Relaxed surfaces of Pt5Zn4Au3 (P2/m)

Miller indices refer to the conventional cell with roughly a = 4.6 Å, b = 5.7 Å, c = 13.4 Å, beta = 96.0°. A slab's termination, or an adsorbate's site, needn't be the most stable one. Unless it was free, the lattice is the bulk crystal's, which may come from another functional.

A (001) slab (6 Au, 10 Pt and 8 Zn atoms), relaxed in RPBE:
24
Lattice="4.7512 0 0 0 5.8532 0 0 0 25.6219" pbc="T T F"
Au 3.363 1.442 7.092
Au 0.974 2.927 7.067
Au 3.363 4.411 7.092
Pt 0.964 0 7.285
Zn 4.209 0 9.458
Zn 4.199 2.927 9.458
Pt 1.841 1.474 9.581
Pt 1.841 4.379 9.581
Zn 2.292 0 11.727
Pt 4.639 1.463 11.692
Zn 2.293 2.927 11.737
Pt 4.639 4.39 11.692
Zn 0.406 0 13.895
Pt 2.811 1.463 13.93
Zn 0.405 2.927 13.885
Pt 2.811 4.39 13.93
Pt 0.858 1.474 16.041
Pt 0.858 4.379 16.041
Zn 3.241 0 16.164
Zn 3.25 2.927 16.164
Pt 1.735 0 18.337
Au 4.087 1.442 18.53
Au 4.087 4.411 18.53
Au 1.724 2.927 18.555

A (001) slab with H added as an adsorbate (12 Au, 1 H, 20 Pt and 16 Zn atoms), relaxed in RPBE with the first 32 atoms held:
49
Lattice="4.7512 5.8532 0 -4.7512 5.8532 0 0 0 25.6219" pbc="T T F"
Au 0.974 2.927 5.817
Au -1.388 4.411 5.842
Au 3.363 4.411 5.842
Au -1.388 7.295 5.842
Au 3.363 7.295 5.842
Au 0.974 8.78 5.817
Pt -3.787 5.853 6.035
Pt 0.964 5.853 6.035
Zn -0.552 2.927 8.208
Zn -0.542 5.853 8.208
Zn 4.209 5.853 8.208
Zn -0.552 8.78 8.208
Pt -2.911 4.379 8.331
Pt 1.841 4.379 8.331
Pt -2.911 7.327 8.331
Pt 1.841 7.327 8.331
Pt -0.112 1.463 10.442
Pt -0.112 4.39 10.442
Pt -0.112 7.316 10.442
Pt -0.112 10.244 10.442
Zn 2.293 2.927 10.487
Zn -2.459 5.853 10.477
Zn 2.292 5.853 10.477
Zn 2.293 8.78 10.487
Zn 0.405 2.927 12.635
Zn -4.345 5.853 12.645
Zn 0.406 5.853 12.645
Zn 0.405 8.78 12.635
Pt -1.94 4.39 12.68
Pt 2.811 4.39 12.68
Pt -1.94 7.316 12.68
Pt 2.811 7.316 12.68
Pt 0.88 1.457 14.81
Pt 0.848 4.361 14.786
Pt 0.848 7.345 14.786
Pt 0.88 10.25 14.81
Zn -1.51 2.918 14.921
Zn -1.513 5.853 14.91
Zn 3.246 5.853 14.914
Zn -1.51 8.788 14.921
Pt 1.7 5.853 17.063
Au -0.699 4.404 17.249
Pt -3.069 5.853 17.199
Au -0.699 7.303 17.249
Au -0.708 1.447 17.28
Au 1.682 2.936 17.326
Au 1.682 8.77 17.326
Au -0.708 10.26 17.28
H -2.767 5.853 18.737

A (001) slab with H added as an adsorbate (12 Au, 1 H, 20 Pt and 16 Zn atoms), relaxed in RPBE with the first 32 atoms held:
49
Lattice="4.7512 5.8532 0 -4.7512 5.8532 0 0 0 25.6219" pbc="T T F"
Au 0.974 2.927 5.817
Au -1.388 4.411 5.842
Au 3.363 4.411 5.842
Au -1.388 7.295 5.842
Au 3.363 7.295 5.842
Au 0.974 8.78 5.817
Pt -3.787 5.853 6.035
Pt 0.964 5.853 6.035
Zn -0.552 2.927 8.208
Zn -0.542 5.853 8.208
Zn 4.209 5.853 8.208
Zn -0.552 8.78 8.208
Pt -2.911 4.379 8.331
Pt 1.841 4.379 8.331
Pt -2.911 7.327 8.331
Pt 1.841 7.327 8.331
Pt -0.112 1.463 10.442
Pt -0.112 4.39 10.442
Pt -0.112 7.316 10.442
Pt -0.112 10.244 10.442
Zn 2.293 2.927 10.487
Zn -2.459 5.853 10.477
Zn 2.292 5.853 10.477
Zn 2.293 8.78 10.487
Zn 0.405 2.927 12.635
Zn -4.345 5.853 12.645
Zn 0.406 5.853 12.645
Zn 0.405 8.78 12.635
Pt -1.94 4.39 12.68
Pt 2.811 4.39 12.68
Pt -1.94 7.316 12.68
Pt 2.811 7.316 12.68
Pt 0.818 1.47 14.799
Pt 0.818 4.383 14.799
Pt 0.88 7.336 14.799
Pt 0.88 10.223 14.799
Zn -1.493 2.927 14.9
Zn -1.515 5.847 14.916
Zn 3.236 5.86 14.916
Zn -1.519 8.78 14.906
Pt 1.737 5.835 17.082
Pt -3.014 5.871 17.082
Au -0.66 7.297 17.245
Au -0.66 10.263 17.245
Au 1.742 2.927 17.296
Au -0.633 1.423 17.395
Au -0.633 4.43 17.395
Au 1.711 8.78 17.353
H -1.436 2.927 18.277

A (001) slab with S added as an adsorbate (12 Au, 20 Pt, 1 S and 16 Zn atoms), relaxed in RPBE with the first 32 atoms held:
49
Lattice="4.7512 5.8532 0 -4.7512 5.8532 0 0 0 25.6219" pbc="T T F"
Au 0.974 2.927 5.817
Au -1.388 4.411 5.842
Au 3.363 4.411 5.842
Au -1.388 7.295 5.842
Au 3.363 7.295 5.842
Au 0.974 8.78 5.817
Pt -3.787 5.853 6.035
Pt 0.964 5.853 6.035
Zn -0.552 2.927 8.208
Zn -0.542 5.853 8.208
Zn 4.209 5.853 8.208
Zn -0.552 8.78 8.208
Pt -2.911 4.379 8.331
Pt 1.841 4.379 8.331
Pt -2.911 7.327 8.331
Pt 1.841 7.327 8.331
Pt -0.112 1.463 10.442
Pt -0.112 4.39 10.442
Pt -0.112 7.316 10.442
Pt -0.112 10.244 10.442
Zn 2.293 2.927 10.487
Zn -2.459 5.853 10.477
Zn 2.292 5.853 10.477
Zn 2.293 8.78 10.487
Zn 0.405 2.927 12.635
Zn -4.345 5.853 12.645
Zn 0.406 5.853 12.645
Zn 0.405 8.78 12.635
Pt -1.94 4.39 12.68
Pt 2.811 4.39 12.68
Pt -1.94 7.316 12.68
Pt 2.811 7.316 12.68
Pt 0.891 1.465 14.808
Pt 0.9 4.343 14.815
Pt 0.781 7.346 14.796
Pt 0.9 10.263 14.822
Zn -1.501 2.912 14.898
Zn -1.533 5.878 14.918
Zn 3.251 5.872 14.888
Zn -1.522 8.782 14.922
Pt 1.728 5.906 17.027
Au -0.732 4.46 17.156
Pt -3.129 5.791 17.19
Au -0.727 10.254 17.199
Au -0.7 1.487 17.251
Au -0.651 7.33 17.278
Au 1.7 8.781 17.29
Au 1.61 3.12 17.528
S -2.448 7.14 18.93

A (001) slab with S added as an adsorbate (12 Au, 20 Pt, 1 S and 16 Zn atoms), relaxed in RPBE with the first 32 atoms held:
49
Lattice="4.7512 5.8532 0 -4.7512 5.8532 0 0 0 25.6219" pbc="T T F"
Au 0.974 2.927 5.817
Au -1.388 4.411 5.842
Au 3.363 4.411 5.842
Au -1.388 7.295 5.842
Au 3.363 7.295 5.842
Au 0.974 8.78 5.817
Pt -3.787 5.853 6.035
Pt 0.964 5.853 6.035
Zn -0.552 2.927 8.208
Zn -0.542 5.853 8.208
Zn 4.209 5.853 8.208
Zn -0.552 8.78 8.208
Pt -2.911 4.379 8.331
Pt 1.841 4.379 8.331
Pt -2.911 7.327 8.331
Pt 1.841 7.327 8.331
Pt -0.112 1.463 10.442
Pt -0.112 4.39 10.442
Pt -0.112 7.316 10.442
Pt -0.112 10.244 10.442
Zn 2.293 2.927 10.487
Zn -2.459 5.853 10.477
Zn 2.292 5.853 10.477
Zn 2.293 8.78 10.487
Zn 0.405 2.927 12.635
Zn -4.345 5.853 12.645
Zn 0.406 5.853 12.645
Zn 0.405 8.78 12.635
Pt -1.94 4.39 12.68
Pt 2.811 4.39 12.68
Pt -1.94 7.316 12.68
Pt 2.811 7.316 12.68
Pt 0.894 1.438 14.797
Pt 0.811 4.34 14.808
Pt 0.811 7.366 14.808
Pt 0.894 10.268 14.797
Zn -1.492 2.927 14.911
Zn -1.483 5.853 14.95
Zn 3.239 5.853 14.873
Zn -1.492 8.779 14.911
Pt 1.818 5.853 17.018
Au -0.622 1.454 17.238
Pt -3.006 5.853 17.169
Au -0.622 10.252 17.238
Au 1.79 2.925 17.263
Au 1.79 8.781 17.263
Au -0.544 4.382 17.366
Au -0.544 7.325 17.366
S -1.653 5.853 19.033
